Relaxed crystal structures

LiSrSb (P63/mmc), relaxed in LAK:
{"group": "P6_3/mmc", "cell": {"a": 4.837, "c": 8.613}, "sites": [["Sr", "2a", 0, 0, 0], ["Li", "2d", "1/3", "2/3", 0.75], ["Sb", "2c", "1/3", "2/3", 0.25]]}

NaSrSb (P63/mmc), relaxed in r2SCAN:
{"group": "P6_3/mmc", "cell": {"a": 5.162, "c": 8.143}, "sites": [["Sr", "2a", 0, 0, 0], ["Na", "2d", "1/3", "2/3", 0.75], ["Sb", "2c", "1/3", "2/3", 0.25]]}
